Relaxed structures from a DFT study of randomly placed Al vacancies in Al3Hf (I4/mmm); D022 structure, 6.2 per 100 lattice sites, or 8% of the Al sites

They can include metastable forms, forms that only their symmetry keeps from distorting, and reference structures, such as a clean host or a free molecule. Many lattices were held, and may come from another functional. Learned potentials proposed many of the starting structures, and made any amorphous part.

A periodic cell (132 Al and 48 Hf atoms), relaxed in PBEsol with the lattice free:
180
Lattice="-7.8609 7.8351 -8.7421 3.9501 11.7493 8.7219 11.7637 3.9323 -8.7046" pbc="T T T"
Al 3.933 13.744 -15.26
Al 1.972 11.796 -15.234
Al 3.904 11.775 -13.073
Hf 1.962 13.733 -13.069
Hf 5.895 13.748 -13.106
Al 7.84 7.855 -12.977
Hf 5.877 9.805 -13.035
Hf 1.826 9.902 -12.968
Al 3.933 15.705 -13.049
Al -1.961 11.643 -11.047
Al 1.961 7.83 -10.882
Al 7.861 9.841 -10.9
Al 3.929 9.851 -10.896
Al 5.888 11.79 -10.903
Al -0.012 13.707 -10.919
Al 7.851 13.736 -10.899
Al 3.952 13.763 -10.881
Al 1.962 15.701 -10.866
Al 5.887 15.706 -10.886
Al 5.883 19.585 -10.854
Al 2.056 11.867 -10.848
Al 3.93 17.659 -10.848
Al 1.974 9.817 -8.879
Al 5.865 5.849 -8.788
Hf -3.915 7.824 -8.765
Hf 7.835 7.847 -8.756
Hf -0.035 7.852 -8.785
Hf 3.957 7.865 -8.775
Al -1.985 9.785 -8.762
Al 5.898 9.842 -8.773
Hf -0.014 11.731 -8.807
Al 9.834 5.915 -8.709
Al -5.887 9.782 -8.684
Al 9.81 9.804 -8.712
Hf 3.945 11.818 -8.651
Hf 7.866 11.787 -8.71
Al 5.913 13.75 -8.656
Hf 3.967 15.686 -8.662
Hf 7.823 15.712 -8.7
Hf 7.838 19.578 -8.684
Al 5.902 21.53 -8.705
Al 1.941 5.907 -8.617
Al 1.957 13.727 -8.62
Al 1.992 17.616 -8.629
Hf 3.931 19.595 -8.613
Al -3.939 5.879 -6.56
Al -0.06 5.921 -6.595
Al 3.972 5.974 -6.556
Al -5.899 7.841 -6.563
Al -1.97 7.824 -6.595
Al 1.952 7.873 -6.579
Al -0.026 9.803 -6.584
Al 3.939 9.802 -6.553
Al 1.919 11.727 -6.568
Al -1.968 11.765 -6.601
Al -0.012 13.695 -6.564
Al 5.985 4.007 -6.535
Al 7.892 5.929 -6.541
Al 5.909 7.87 -6.549
Al 9.838 7.873 -6.525
Al 7.865 9.817 -6.528
Al 11.779 9.806 -6.526
Al 5.922 11.765 -6.515
Al 9.819 11.769 -6.514
Al 7.854 13.722 -6.482
Al 1.954 15.669 -6.538
Al 5.914 15.658 -6.487
Al 9.809 15.681 -6.499
Al -0.057 17.54 -6.538
Al 3.995 17.611 -6.519
Al 7.846 17.639 -6.486
Al 5.91 19.623 -6.476
Al 9.805 19.606 -6.503
Al 4.012 21.626 -6.513
Al 7.857 21.575 -6.494
Al -0.001 3.905 -4.556
Al 3.982 3.936 -4.526
Hf 1.972 5.85 -4.465
Al -3.924 7.834 -4.485
Hf -1.962 5.874 -4.389
Hf 5.953 5.882 -4.374
Al -0.006 7.833 -4.403
Al 3.93 7.837 -4.368
Hf -1.989 9.813 -4.426
Hf 1.947 9.797 -4.394
Al 3.926 11.735 -4.351
Al -3.929 11.798 -4.444
Al -0.02 11.765 -4.394
Hf 1.976 13.707 -4.411
Hf -1.999 13.756 -4.388
Al 3.936 15.676 -4.419
Hf -2.115 17.467 -4.376
Hf 1.949 17.645 -4.429
Al 3.912 19.603 -4.363
Al 7.876 7.846 -4.335
Hf 5.903 9.8 -4.34
Hf 9.828 9.815 -4.312
Al 11.801 11.764 -4.306
Hf 5.899 13.694 -4.292
Hf 9.83 13.708 -4.295
Al -0.005 15.659 -4.35
Al 7.863 15.674 -4.316
Al 11.775 15.671 -4.334
Hf 5.897 17.636 -4.307
Hf 9.809 17.672 -4.267
Al 7.866 11.763 -4.249
Al 7.813 19.645 -4.248
Al 3.91 1.936 -2.296
Al 1.974 3.905 -2.254
Al 1.946 19.62 -2.277
Al 0.027 1.96 -2.228
Al -1.945 3.918 -2.2
Al 0.017 5.872 -2.233
Al 3.941 5.855 -2.244
Al -1.954 7.845 -2.219
Al 1.968 7.83 -2.221
Al 5.901 7.863 -2.196
Al -0.009 9.802 -2.211
Al 3.917 9.791 -2.214
Al -1.961 11.762 -2.211
Al 1.939 11.755 -2.211
Al -3.929 13.722 -2.186
Al 0.002 13.707 -2.197
Al 3.884 13.735 -2.172
Al -1.965 15.641 -2.159
Al 1.956 15.678 -2.183
Al 13.763 15.684 -2.169
Al -3.938 17.613 -2.168
Al -0.003 17.619 -2.229
Al 3.893 17.619 -2.168
Al 11.811 17.614 -2.161
Al 7.846 9.882 -2.108
Al 9.815 11.773 -2.06
Al 7.872 13.678 -2.071
Al 11.791 13.717 -2.117
Al 9.807 15.646 -2.107
Al 5.916 15.655 -2.134
Al 7.838 17.586 -2.122
Al 5.924 9.841 -0.07
Hf 3.885 11.734 -0.059
Hf 0.026 3.926 -0.036
Hf 3.927 3.892 -0.038
Al 1.979 5.877 -0.046
Al 5.885 5.86 -0.049
Hf 0 7.834 -0.021
Hf 3.93 7.841 -0.036
Hf 7.849 7.832 0.001
Al -1.957 9.809 -0.016
Al 1.944 9.787 -0.013
Hf -0.013 11.767 -0.008
Al 5.873 13.639 -0.048
Al -1.982 13.713 0.007
Al 1.952 13.744 -0.011
Hf -0.01 15.678 -0.001
Hf 3.945 15.67 0.038
Hf 11.86 15.71 0.025
Al -1.936 17.629 -0.025
Hf -3.9 19.575 -0.02
Hf 7.969 11.807 0.247
Al 9.883 13.774 0.249
Hf 7.803 15.618 0.184
Al 3.917 5.87 2.146
Al 5.867 7.799 2.136
Al 3.884 9.766 2.141
Al 3.873 13.644 2.142
Al 1.972 3.927 2.166
Al 1.958 7.822 2.163
Al -0.001 9.786 2.186
Al 1.943 11.735 2.18
Al 5.808 11.651 2.173
Al -0.012 13.706 2.201
Al 1.95 15.668 2.151
Hf 9.634 13.541 4.026
Al 7.714 11.611 4.235
Hf 5.947 13.727 4.175
Hf 2.002 5.918 4.37
Hf 2.011 9.747 4.373
Al 3.945 11.74 4.369
Hf 1.975 13.698 4.351
Al 5.898 11.741 6.505

A periodic cell (132 Al and 48 Hf atoms), relaxed in PBEsol with the lattice free:
180
Lattice="-7.8344 7.7909 -8.7666 3.943 11.7178 8.772 11.7406 3.9126 -8.7418" pbc="T T T"
Al 1.954 11.702 -15.265
Al 3.921 13.665 -15.293
Hf 5.879 9.765 -13.082
Al 3.909 11.714 -13.1
Hf 1.951 13.642 -13.106
Hf 5.895 13.676 -13.142
Al 3.938 15.617 -13.094
Al 7.835 7.814 -13.006
Hf 1.883 9.814 -13.033
Al 1.963 7.802 -10.898
Al 3.946 9.782 -10.921
Al 7.843 9.793 -10.921
Al 5.882 11.737 -10.929
Al 2.061 11.791 -10.881
Al 0.014 13.663 -10.93
Al 3.952 13.703 -10.901
Al 7.842 13.682 -10.925
Al 1.99 15.628 -10.905
Al 5.884 15.629 -10.929
Al 3.936 17.58 -10.922
Al 5.895 19.504 -10.9
Al 1.984 9.773 -8.881
Al 5.855 5.801 -8.789
Hf -3.9 7.798 -8.755
Hf 0.02 7.796 -8.753
Hf 3.953 7.818 -8.773
Hf 7.818 7.801 -8.769
Al -1.926 9.736 -8.828
Al 5.893 9.791 -8.798
Hf -3.906 11.688 -8.758
Hf 0.015 11.704 -8.799
Al 9.782 5.855 -8.713
Al -5.889 9.743 -8.66
Al 9.779 9.775 -8.726
Hf 3.945 11.75 -8.679
Hf 7.837 11.757 -8.721
Al 5.871 13.719 -8.655
Hf 3.969 15.718 -8.693
Hf 7.796 15.661 -8.713
Hf 3.942 19.501 -8.691
Hf 7.828 19.483 -8.701
Al 5.903 21.423 -8.711
Hf 7.84 23.4 -8.711
Al 1.969 5.856 -8.593
Al 2.001 13.694 -8.621
Al 5.943 3.893 -6.564
Al -3.908 5.853 -6.565
Al -0.026 5.874 -6.566
Al 4.001 5.892 -6.563
Al 7.846 5.866 -6.55
Al -5.876 7.804 -6.568
Al -1.939 7.801 -6.589
Al 1.98 7.808 -6.555
Al 0.007 9.761 -6.58
Al 3.937 9.758 -6.557
Al -1.931 11.698 -6.586
Al 1.942 11.705 -6.561
Al -0.001 13.66 -6.565
Al 3.994 21.462 -6.556
Al 5.901 7.831 -6.55
Al 9.801 7.829 -6.541
Al 7.839 9.781 -6.547
Al 11.759 9.772 -6.549
Al 5.9 11.727 -6.52
Al 9.799 11.737 -6.538
Al 7.821 13.694 -6.495
Al 1.954 15.642 -6.545
Al 5.867 15.648 -6.485
Al 9.796 15.628 -6.515
Al 3.846 17.64 -6.501
Al 7.839 17.577 -6.48
Al 5.908 19.517 -6.505
Al 9.8 19.526 -6.501
Al 7.853 21.478 -6.49
Al 3.7 19.662 -4.599
Al 4.256 3.587 -4.541
Al 0.001 3.878 -4.524
Hf 2.056 5.712 -4.454
Al -3.893 7.806 -4.485
Al -3.894 11.729 -4.464
Hf -1.949 5.846 -4.376
Hf 5.92 5.837 -4.367
Al 0.042 7.763 -4.388
Al 3.919 7.785 -4.372
Al 7.85 7.805 -4.364
Hf -1.942 9.764 -4.405
Hf 1.956 9.757 -4.385
Hf 9.816 9.765 -4.357
Al 0.001 11.731 -4.376
Al 3.912 11.707 -4.381
Al 11.79 11.721 -4.353
Hf -5.82 13.686 -4.382
Hf -1.989 13.704 -4.384
Hf 1.974 13.686 -4.395
Al -0.019 15.614 -4.393
Al 3.928 15.647 -4.422
Hf 1.912 17.574 -4.353
Hf 5.885 9.763 -4.334
Hf 5.885 13.661 -4.295
Hf 9.821 13.68 -4.343
Al 11.776 15.619 -4.348
Al 7.829 15.654 -4.343
Hf 5.836 17.644 -4.312
Hf 9.811 17.6 -4.274
Al 7.854 11.722 -4.231
Al 7.823 19.559 -4.241
Al 0.073 19.58 -3.839
Al 0.007 1.961 -2.199
Al -1.948 3.903 -2.183
Al 1.946 3.908 -2.202
Al 5.839 3.978 -2.184
Al 0.015 5.85 -2.215
Al 3.897 5.864 -2.2
Al -1.942 7.813 -2.203
Al 1.964 7.806 -2.204
Al 5.865 7.812 -2.183
Al 7.857 9.715 -2.186
Al 0.005 9.77 -2.192
Al 3.906 9.755 -2.198
Al -1.945 11.717 -2.198
Al 1.956 11.726 -2.193
Al 9.823 11.7 -2.175
Al -3.908 13.655 -2.174
Al 0.002 13.67 -2.183
Al 3.883 13.703 -2.161
Al 7.858 13.734 -2.176
Al 11.782 13.66 -2.16
Al -1.967 15.6 -2.176
Al 1.965 15.621 -2.162
Al 13.739 15.614 -2.153
Al -3.891 17.536 -2.18
Al 3.826 2.02 -2.08
Al 5.897 15.635 -2.146
Al 9.803 15.623 -2.142
Al -0.016 17.489 -2.128
Al 3.952 17.547 -2.141
Al 7.835 17.538 -2.111
Al 11.792 17.545 -2.131
Al 2.022 19.318 -2.026
Hf 7.791 11.709 -0.107
Al 5.835 13.648 -0.087
Al 9.781 13.631 -0.114
Hf -0.006 3.91 -0.003
Al 1.962 5.858 -0.008
Al 5.881 5.874 0.026
Hf 0.005 7.818 0.001
Hf 3.904 7.817 0.006
Hf 7.854 7.825 0.01
Al 5.861 9.738 -0.015
Al -1.953 9.785 -0.002
Al 1.956 9.771 0.017
Hf 0.002 11.734 0.015
Hf 3.909 11.712 -0.036
Al -1.969 13.658 0.031
Al 1.968 13.699 0.033
Hf 0 15.613 0.039
Al 9.783 9.821 0.09
Hf 3.922 15.65 0.061
Hf 11.789 15.583 0.059
Al -1.93 17.556 0.05
Hf 7.803 15.538 0.173
Al 1.966 3.914 2.19
Al 3.934 5.87 2.174
Al 1.976 7.818 2.187
Al 5.898 7.856 2.194
Al 0.014 9.766 2.206
Al 3.958 9.789 2.192
Al 7.918 9.844 2.152
Al 1.976 11.707 2.206
Al 5.994 11.778 2.151
Al 3.921 13.627 2.179
Al 0.007 13.658 2.239
Al 1.966 15.616 2.202
Hf 9.048 12.571 2.493
Hf 5.938 13.674 4.309
Hf 2.028 9.723 4.397
Hf 5.929 9.811 4.383
Al 3.962 11.709 4.368
Hf 1.986 13.651 4.401
Al 5.828 11.724 6.63

A periodic cell (132 Al and 48 Hf atoms), relaxed in PBEsol with the lattice free:
180
Lattice="13.6869 -1.9562 -4.3911 -1.9524 5.8499 -13.1564 5.8587 13.6531 4.3867" pbc="T T T"
Hf 11.731 3.906 -17.521
Al 9.779 3.89 -15.345
Al 7.825 5.835 -15.34
Al 11.731 7.79 -13.253
Al 11.778 3.809 -13.226
Hf 1.963 5.836 -13.161
Hf 5.864 5.832 -13.151
Hf 9.81 5.819 -13.155
Al 3.918 7.789 -13.163
Hf 9.759 9.746 -13.166
Hf 5.864 9.756 -13.158
Hf 13.684 9.754 -13.15
Al 11.714 11.7 -13.152
Hf 13.681 13.643 -13.162
Al 15.646 15.593 -13.175
Al 7.834 3.88 -13.138
Al 7.824 7.78 -13.149
Al 5.877 3.885 -10.961
Al 3.9 5.816 -10.952
Al 13.685 7.795 -10.965
Al 11.723 9.74 -10.951
Al 0.014 9.753 -10.955
Al 1.956 11.702 -10.964
Al 5.872 11.703 -10.956
Al 9.751 11.71 -10.96
Al 13.688 11.703 -10.952
Al 15.651 13.641 -10.971
Al 3.913 13.672 -10.958
Al 7.825 13.66 -10.957
Al 11.717 13.651 -10.972
Al 5.852 15.605 -10.958
Al 9.764 15.592 -10.964
Al 13.695 15.605 -10.959
Al 17.567 15.614 -10.99
Al 11.731 17.539 -10.962
Al 11.74 1.959 -10.938
Al 9.772 3.898 -10.94
Al 0.002 5.832 -10.944
Al 7.823 5.841 -10.924
Al 11.731 5.832 -10.938
Al 1.951 7.777 -10.948
Al 5.866 7.784 -10.937
Al 9.767 7.763 -10.941
Al 3.919 9.746 -10.949
Al 7.809 9.738 -10.942
Al 15.639 9.766 -10.947
Al 13.675 1.962 -8.77
Hf -0.008 3.648 -8.811
Hf 3.881 3.68 -8.787
Al 1.932 5.731 -8.772
Al 5.828 5.786 -8.79
Al 13.692 5.852 -8.783
Hf -0.002 7.771 -8.783
Hf 3.88 7.764 -8.769
Al 1.947 9.745 -8.776
Al 13.701 9.781 -8.785
Hf 3.914 11.707 -8.765
Hf 11.711 11.76 -8.775
Al 13.694 13.649 -8.769
Al 1.961 13.66 -8.78
Hf 7.82 15.58 -8.756
Hf 11.716 15.565 -8.779
Hf 15.66 15.553 -8.758
Al 9.772 17.516 -8.776
Al 9.759 1.94 -8.692
Hf 7.813 3.873 -8.725
Hf 11.692 3.906 -8.709
Hf 7.82 7.815 -8.69
Hf 11.706 7.802 -8.73
Al 5.856 9.74 -8.658
Al 9.79 9.79 -8.741
Hf 7.834 11.699 -8.742
Hf 15.724 11.779 -8.729
Al 5.886 13.635 -8.736
Hf 3.941 15.598 -8.722
Al 5.865 17.552 -8.691
Al 9.749 5.856 -8.409
Al 9.771 15.586 -6.658
Al 9.787 -0.01 -6.577
Al 13.678 0.002 -6.572
Al 7.758 1.898 -6.602
Al 11.743 1.941 -6.552
Al 1.934 3.896 -6.567
Al 5.841 3.862 -6.596
Al 13.71 3.887 -6.58
Al 0 5.831 -6.587
Al 3.903 5.813 -6.594
Al 7.662 5.851 -6.6
Al 11.849 5.853 -6.56
Al 1.96 7.784 -6.577
Al 5.796 7.785 -6.59
Al 13.72 7.825 -6.596
Al 3.908 9.769 -6.57
Al 11.765 9.781 -6.587
Al 15.663 9.772 -6.599
Al 5.871 11.732 -6.575
Al 13.692 11.711 -6.589
Al 9.78 11.757 -6.582
Al 3.908 13.634 -6.579
Al 7.842 13.641 -6.626
Al 11.738 13.66 -6.577
Al 13.673 15.618 -6.561
Al 7.811 17.553 -6.602
Al 3.893 1.935 -6.525
Al 15.613 13.7 -6.538
Hf 9.733 5.782 -4.558
Al 11.71 7.789 -4.502
Hf 9.739 9.739 -4.491
Hf 5.92 9.761 -4.464
Al 15.647 11.705 -4.501
Al 7.834 11.805 -4.492
Al 7.823 0.003 -4.394
Hf 1.948 1.945 -4.377
Hf 5.905 1.968 -4.383
Hf 9.718 2.006 -4.431
Al 3.927 3.883 -4.383
Al 11.754 3.896 -4.44
Hf 1.973 5.85 -4.382
Hf 5.886 5.797 -4.394
Hf 13.716 5.858 -4.385
Al 7.814 7.747 -4.404
Al 3.934 7.808 -4.375
Al 15.67 7.821 -4.387
Hf 1.984 9.773 -4.389
Hf 13.678 9.771 -4.398
Al 11.669 11.748 -4.4
Hf 17.59 13.643 -4.399
Hf 13.648 13.673 -4.378
Hf 5.908 13.871 -4.443
Hf 9.765 13.872 -4.386
Al 11.713 0.011 -4.302
Hf 13.696 1.927 -4.347
Al 3.986 11.76 -4.34
Al 9.77 7.807 -2.253
Al 5.849 11.763 -2.273
Al 5.863 -0.015 -2.205
Al 3.912 1.935 -2.192
Al 7.827 1.94 -2.189
Al 11.711 1.938 -2.203
Al 1.958 3.894 -2.179
Al 5.878 3.897 -2.197
Al 9.766 3.897 -2.226
Al 13.686 3.895 -2.206
Al 7.844 5.836 -2.234
Al 3.92 5.855 -2.191
Al 11.706 5.855 -2.238
Al 15.645 5.85 -2.198
Al 1.975 7.813 -2.2
Al 5.873 7.816 -2.228
Al 13.671 7.805 -2.209
Al 3.954 9.779 -2.213
Al 7.799 9.787 -2.238
Al 11.701 9.756 -2.237
Al 15.644 9.754 -2.215
Al 9.759 11.709 -2.229
Al 13.683 11.696 -2.211
Al 17.597 11.7 -2.194
Al 7.815 13.641 -2.195
Al 11.713 13.627 -2.182
Al 5.865 15.603 -2.17
Al 5.857 13.644 -0.051
Hf 3.928 3.901 0.001
Al 1.977 5.858 -0.001
Al 5.867 5.877 -0.004
Al 9.757 5.858 -0.023
Hf 7.788 7.837 -0.025
Hf 11.699 7.805 -0.025
Hf 3.953 7.857 -0.006
Al 13.675 9.745 -0.008
Al 9.738 9.756 -0.017
Hf 3.949 11.695 -0.026
Hf 7.761 11.664 -0.018
Hf 11.716 11.686 -0.009
Hf 15.633 11.699 -0.007
Al 9.762 13.639 0
Al 1.965 1.944 0.083
Al 3.916 9.756 2.198
Al 5.852 11.684 2.196
Al 9.764 11.691 2.191
Al 7.804 13.64 2.199

A periodic cell (132 Al and 48 Hf atoms), relaxed in PBEsol with the lattice free:
180
Lattice="-1.9745 -13.7476 -4.3274 13.7584 -1.9582 -4.3174 5.9152 -5.9038 13.0231" pbc="T T T"
Al 9.891 -15.712 -6.496
Al 8.043 -13.738 -6.484
Al 11.781 -13.68 -6.503
Al 9.853 -11.736 -6.476
Hf 5.879 -13.763 -4.582
Al 3.867 -11.824 -4.585
Al 7.893 -15.712 -4.411
Al 11.81 -15.722 -4.379
Al 7.892 -11.793 -4.434
Hf 5.862 -9.888 -4.42
Al 11.806 -3.931 -4.352
Hf 1.845 -13.756 -4.269
Hf 9.873 -13.753 -4.313
Hf -1.928 -13.745 -4.3
Al 11.843 -11.801 -4.254
Hf 9.889 -9.83 -4.309
Al 7.853 -7.9 -4.315
Al 11.757 -7.815 -4.345
Hf 9.747 -5.856 -4.295
Hf 13.728 -9.797 -4.23
Al 5.904 -15.718 -2.249
Al 9.827 -15.724 -2.157
Al 3.946 -13.753 -2.247
Al 7.845 -13.76 -2.22
Al 11.821 -13.77 -2.158
Al 5.887 -11.805 -2.235
Al 9.805 -11.808 -2.179
Al 2.019 -11.711 -2.2
Al 3.942 -9.816 -2.197
Al 7.843 -9.84 -2.213
Al 5.874 -7.885 -2.187
Al 9.837 -7.871 -2.174
Al 3.9 -5.928 -2.159
Al 11.83 -5.934 -2.173
Al 10.021 -3.962 -2.155
Al 13.745 -3.981 -2.159
Al 11.81 -17.693 -2.148
Al 13.772 -15.721 -2.147
Al 13.793 -11.814 -2.148
Al 0.003 -9.788 -2.147
Al 1.942 -7.875 -2.123
Al 5.71 -3.946 -2.145
Hf 7.871 -3.923 -0.224
Al 2.019 -13.775 -0.103
Hf 0.035 -11.847 -0.074
Al 9.825 -9.816 -0.098
Hf 7.858 -7.848 -0.056
Al 5.897 -5.892 -0.076
Al 9.864 -5.911 -0.089
Al 5.841 -1.972 -0.073
Hf 15.723 -19.624 0.049
Al 9.824 -17.688 0.042
Hf 0.025 -15.699 -0.048
Hf 3.982 -15.73 -0.019
Hf 7.856 -15.731 0.005
Hf 15.717 -15.707 0.038
Al 5.913 -13.759 -0.016
Al 9.831 -13.752 0.019
Al 13.751 -13.748 0.034
Hf 3.956 -11.8 -0.032
Hf 7.852 -11.794 -0.019
Hf 11.792 -11.772 -0.034
Al 1.961 -9.828 0.024
Al 5.905 -9.828 0.005
Hf 3.949 -7.874 0.024
Hf 11.837 -7.891 -0.034
Hf 15.709 -7.863 0.028
Al 13.78 -5.897 0.039
Hf 0.015 -3.971 0.031
Hf 3.899 -3.97 0.02
Hf 11.833 -3.932 0.018
Al 13.752 -17.686 0.057
Hf 11.796 -15.725 0.051
Al 13.787 -9.846 0.087
Al 1.963 -5.937 0.124
Al 1.943 -2.018 0.1
Al 9.832 -7.854 2.127
Al 7.887 -5.905 2.127
Al 5.943 -3.956 2.125
Al 9.826 -3.939 2.122
Al 13.734 -19.646 2.249
Al 7.902 -17.654 2.234
Al 15.708 -17.67 2.231
Al 1.971 -15.728 2.16
Al 5.914 -15.726 2.201
Al 9.842 -15.715 2.249
Al 13.741 -15.712 2.249
Al 3.943 -13.756 2.166
Al 7.862 -13.75 2.182
Al 11.798 -13.725 2.215
Al 15.711 -13.739 2.235
Al 1.979 -11.804 2.158
Al 5.904 -11.779 2.18
Al 9.829 -11.769 2.17
Al 13.746 -11.762 2.207
Al 3.952 -9.836 2.187
Al 7.858 -9.808 2.156
Al 11.77 -9.816 2.18
Al 15.743 -9.814 2.214
Al 1.993 -7.881 2.205
Al 5.94 -7.862 2.17
Al 3.966 -5.91 2.209
Al 11.795 -5.905 2.166
Al 15.749 -5.89 2.184
Al 1.996 -3.962 2.201
Al 3.994 -2.027 2.158
Al 11.781 -17.687 2.264
Al 7.848 -11.753 4.332
Al 15.748 -7.859 4.297
Al 11.746 -7.847 4.287
Hf 9.805 -5.894 4.35
Al 3.977 -3.963 4.337
Al 7.876 -3.958 4.296
Al 15.739 -19.634 4.352
Hf 5.934 -17.655 4.433
Hf 17.679 -17.622 4.411
Al 3.934 -15.708 4.357
Hf 17.677 -13.77 4.435
Hf 5.893 -13.733 4.355
Hf 9.827 -13.69 4.355
Hf 13.756 -13.69 4.415
Al 3.951 -11.772 4.353
Al 11.788 -11.728 4.445
Hf 1.982 -9.853 4.358
Hf 9.766 -9.776 4.351
Hf 13.749 -9.776 4.364
Hf 5.952 -9.749 4.412
Al 3.921 -7.856 4.42
Hf 5.996 -5.992 4.402
Hf 13.751 -5.914 4.368
Hf 13.715 -17.677 4.456
Al 7.884 -15.677 4.482
Al 11.785 -15.669 4.489
Al 15.685 -15.696 4.45
Al 15.735 -11.741 4.497
Hf 9.837 -17.677 4.583
Al 11.781 -19.662 4.688
Al 3.924 -17.675 6.534
Al 5.849 -15.661 6.55
Al 9.826 -15.541 6.528
Al 3.908 -13.739 6.534
Al 7.846 -13.7 6.536
Al 5.87 -11.796 6.537
Al 3.897 -9.848 6.53
Al 17.699 -7.868 6.539
Al 3.923 -5.871 6.491
Al 5.92 -3.919 6.507
Al 9.594 -19.751 6.562
Al 13.804 -15.665 6.56
Al 11.824 -13.696 6.563
Al 15.718 -13.731 6.576
Al 9.864 -11.783 6.556
Al 17.698 -11.763 6.559
Al 7.905 -9.899 6.553
Al 11.818 -9.815 6.555
Al 15.706 -9.804 6.563
Al 9.854 -7.859 6.555
Al 13.763 -7.873 6.586
Al 11.814 -5.888 6.593
Al 7.946 -5.795 6.554
Hf 7.876 -15.716 8.626
Al 5.888 -9.858 8.589
Hf 7.815 -7.868 8.627
Hf 3.991 -7.849 8.64
Al 5.921 -5.854 8.586
Al 5.874 -17.625 8.686
Al 9.861 -13.746 8.716
Hf 7.851 -11.804 8.719
Hf 11.867 -11.774 8.744
Al 9.819 -9.84 8.678
Al 9.831 -5.922 8.725
Al 5.905 -13.758 8.786
Hf 11.802 -7.885 8.774
Hf 15.728 -7.861 8.779
Al 13.775 -9.804 9.137
Al 7.848 -5.931 10.844
Al 5.902 -11.816 10.891
Al 7.841 -9.859 10.859
Al 5.913 -7.872 10.859
Al 9.728 -7.899 10.874
